Relaxed surfaces of LiFe6Ge4 (R-3m)

Miller indices refer to the conventional cell with roughly a = 5.0 Å, c = 19.7 Å. A slab's termination, or an adsorbate's site, needn't be the most stable one. Unless it was free, the lattice is the bulk crystal's, which may come from another functional.

A (0001) slab (12 Fe, 8 Ge and 2 Li atoms, net moment 0.9 μB), relaxed in r2SCAN with the first 7 atoms held:
22
Lattice="5.0432 0 0 -2.5216 4.3675 0 0 0 25.2362" pbc="T T F"
Ge 2.522 1.456 11.145
Fe 0 1.428 11.604
Fe -1.285 3.653 11.604
Fe 1.285 3.653 11.604
Li 2.522 1.456 13.642
Ge 0 2.912 13.632
Ge 0 0 13.652
Li 0 2.912 6.807
Ge 0 0 7.022
Ge 2.522 1.456 7.069
Fe 1.233 0.712 9.145
Fe 3.81 0.712 9.145
Fe 2.522 2.944 9.145
Ge 0 2.912 9.513
Fe 0 1.468 15.728
Fe -1.25 3.633 15.728
Fe 1.25 3.633 15.728
Ge 2.522 1.456 16.055
Fe -1.224 2.205 17.978
Fe 1.224 2.205 17.978
Fe 0 4.325 17.978
Ge 0 0 18.269

A (10-11) slab (36 Fe, 24 Ge and 6 Li atoms, net moment 0.7 μB), relaxed in r2SCAN:
66
Lattice="5.0432 0 0 0 13.4435 0 0 0 26.9316" pbc="T T F"
Li 2.522 6.803 7.221
Ge 2.522 4.183 7.517
Ge 0 10.939 7.571
Fe 0 4.563 7.739
Fe 2.522 11.24 7.749
Ge 2.522 0.252 8.383
Ge 0 7.011 8.392
Fe 1.257 2.455 8.755
Fe 3.786 2.455 8.755
Fe 1.266 9.169 8.787
Fe 3.777 9.169 8.787
Ge 0 0.547 9.727
Fe 1.242 5.183 9.687
Fe 3.801 5.183 9.687
Fe 1.288 11.884 9.685
Fe 3.755 11.884 9.685
Ge 2.522 7.297 9.883
Fe 0 2.937 10.801
Ge 2.522 3.359 10.788
Fe 2.522 9.642 10.84
Ge 0 10.08 10.807
Li 2.522 0.886 11.168
Li 0 7.624 11.212
Fe 2.522 5.667 11.849
Fe 0 12.389 11.829
Ge 0 5.237 11.909
Ge 2.522 11.947 11.901
Ge 0 1.264 12.702
Ge 2.522 7.996 12.777
Fe 1.282 3.396 13.007
Fe 3.761 3.396 13.007
Fe 1.236 10.123 13.036
Fe 3.807 10.123 13.036
Fe 1.282 6.163 13.925
Fe 3.761 6.163 13.925
Fe 1.236 12.88 13.896
Fe 3.807 12.88 13.896
Ge 2.522 1.564 14.155
Ge 0 8.295 14.229
Ge 0 4.323 15.022
Ge 2.522 11.056 15.031
Fe 2.522 3.892 15.082
Fe 0 10.614 15.103
Li 0 1.936 15.72
Li 2.522 8.674 15.764
Ge 2.522 6.2 16.144
Fe 0 6.623 16.131
Ge 0 12.923 16.125
Fe 2.522 13.362 16.092
Ge 2.522 2.262 17.049
Fe 1.242 4.377 17.245
Fe 3.801 4.377 17.245
Ge 0 9.013 17.205
Fe 1.288 11.119 17.247
Fe 3.755 11.119 17.247
Fe 1.266 0.39 18.145
Fe 3.777 0.39 18.145
Fe 1.257 7.105 18.177
Fe 3.786 7.105 18.177
Ge 0 2.549 18.539
Ge 2.522 9.307 18.549
Fe 0 4.996 19.193
Fe 2.522 11.763 19.183
Ge 2.522 5.377 19.415
Ge 0 12.064 19.36
Li 2.522 2.757 19.711

A (01-12) slab (36 Fe, 24 Ge and 6 Li atoms, net moment 0.7 μB), relaxed in r2SCAN:
66
Lattice="5.0432 0 0 0 14.3583 0 0 0 26.1166" pbc="T T F"
Li 2.522 5.232 7.16
Ge 2.522 7.758 7.842
Ge 2.522 0.538 7.92
Fe 0 7.305 7.933
Fe 0 0.169 7.954
Ge 0 4.814 8.181
Ge 0 12.038 8.219
Fe 1.216 2.62 8.391
Fe 3.827 2.62 8.391
Fe 1.193 9.783 8.36
Fe 3.85 9.783 8.36
Ge 2.522 11.488 9.512
Ge 2.522 4.234 9.663
Fe 1.288 6.391 9.825
Fe 3.755 6.391 9.825
Fe 1.283 13.598 9.849
Fe 3.76 13.598 9.849
Ge 0 1.35 10.186
Ge 0 8.506 10.164
Fe 2.522 1.687 10.311
Fe 2.522 8.83 10.268
Li 0 3.725 10.942
Li 0 10.92 10.887
Fe 2.522 5.556 11.821
Fe 2.522 12.726 11.811
Ge 0 5.942 12.008
Ge 0 13.123 12.013
Fe 1.289 0.877 12.315
Fe 3.754 0.877 12.315
Fe 1.294 8.053 12.295
Fe 3.749 8.053 12.295
Ge 2.522 10.236 12.335
Ge 2.522 3.045 12.404
Ge 0 9.636 13.713
Ge 0 2.445 13.782
Fe 1.227 4.628 13.822
Fe 3.816 4.628 13.822
Fe 1.232 11.804 13.802
Fe 3.811 11.804 13.802
Ge 2.522 6.738 14.108
Ge 2.522 13.916 14.104
Fe 0 7.125 14.296
Fe 0 14.313 14.306
Li 2.522 1.761 15.229
Li 2.522 8.956 15.175
Fe 0 3.851 15.848
Fe 0 10.994 15.805
Ge 2.522 11.331 15.931
Ge 2.522 4.175 15.953
Fe 1.233 6.289 16.292
Fe 3.81 6.289 16.292
Fe 1.239 13.44 16.267
Fe 3.804 13.44 16.267
Ge 0 8.447 16.453
Ge 0 1.192 16.604
Fe 1.305 10.06 17.725
Fe 3.738 10.06 17.725
Fe 1.328 2.898 17.756
Fe 3.715 2.898 17.756
Ge 2.522 0.643 17.897
Ge 2.522 7.866 17.935
Fe 2.522 5.375 18.184
Ge 0 12.143 18.197
Fe 2.522 12.511 18.163
Ge 0 4.923 18.275
Li 0 7.448 18.957

A (02-21) slab (36 Fe, 24 Ge and 6 Li atoms, net moment 0.7 μB), relaxed in r2SCAN with the first 22 atoms held:
66
Lattice="5.0432 0 0 -2.5216 13.2049 0 0 0 26.4371" pbc="T T F"
Ge 2.522 12.573 11.411
Ge 0 3.398 11.858
Fe 2.522 3.851 11.936
Fe -1.285 10.458 11.895
Fe 1.285 10.458 11.895
Li 0 5.88 12.133
Fe 2.522 7.909 12.331
Fe 1.285 1.302 12.372
Fe 3.759 1.302 12.372
Ge 0 8.362 12.409
Ge 0 12.392 12.856
Ge 2.522 5.73 13.581
Ge 2.522 9.76 14.028
Fe 1.285 3.615 14.065
Fe 3.759 3.615 14.065
Fe 0 10.213 14.106
Li 2.522 12.242 14.304
Fe 2.522 1.066 14.501
Fe -1.237 7.663 14.542
Fe 1.237 7.663 14.542
Ge 0 1.519 14.579
Ge 0 5.549 15.026
Ge 0 13.049 7.166
Ge 2.522 3.772 7.311
Fe 0 4.087 7.647
Fe -1.188 10.922 7.691
Fe 1.188 10.922 7.691
Ge 2.522 8.859 7.818
Li 2.522 6.286 7.87
Fe 0 8.455 8.042
Fe 1.256 1.818 8.077
Fe 3.787 1.818 8.077
Ge 2.522 12.898 8.261
Ge 0 6.195 9.026
Fe 1.246 4.089 9.71
Fe 3.797 4.089 9.71
Ge 0 10.242 9.769
Fe 2.522 10.629 9.775
Li 0 12.741 9.979
Fe 0 1.528 10.146
Fe -1.292 8.138 10.159
Fe 1.292 8.138 10.159
Ge 2.522 2.009 10.26
Ge 2.522 6.024 10.638
Ge 0 12.098 15.799
Ge 2.522 2.908 16.177
Fe 0 3.389 16.291
Fe -1.229 9.984 16.278
Fe 1.229 9.984 16.278
Li 2.522 5.381 16.458
Fe 1.246 0.828 16.727
Fe 3.797 0.828 16.727
Fe 0 7.493 16.662
Ge 2.522 7.88 16.668
Ge 2.522 11.927 17.411
Ge 0 5.224 18.176
Fe 1.256 3.099 18.36
Fe 3.787 3.099 18.36
Fe 2.522 9.667 18.395
Ge 0 9.263 18.619
Li 0 11.836 18.567
Fe -1.334 7.2 18.747
Fe 1.334 7.2 18.747
Fe 0 0.83 18.79
Ge 2.522 1.145 19.126
Ge 2.522 5.073 19.272
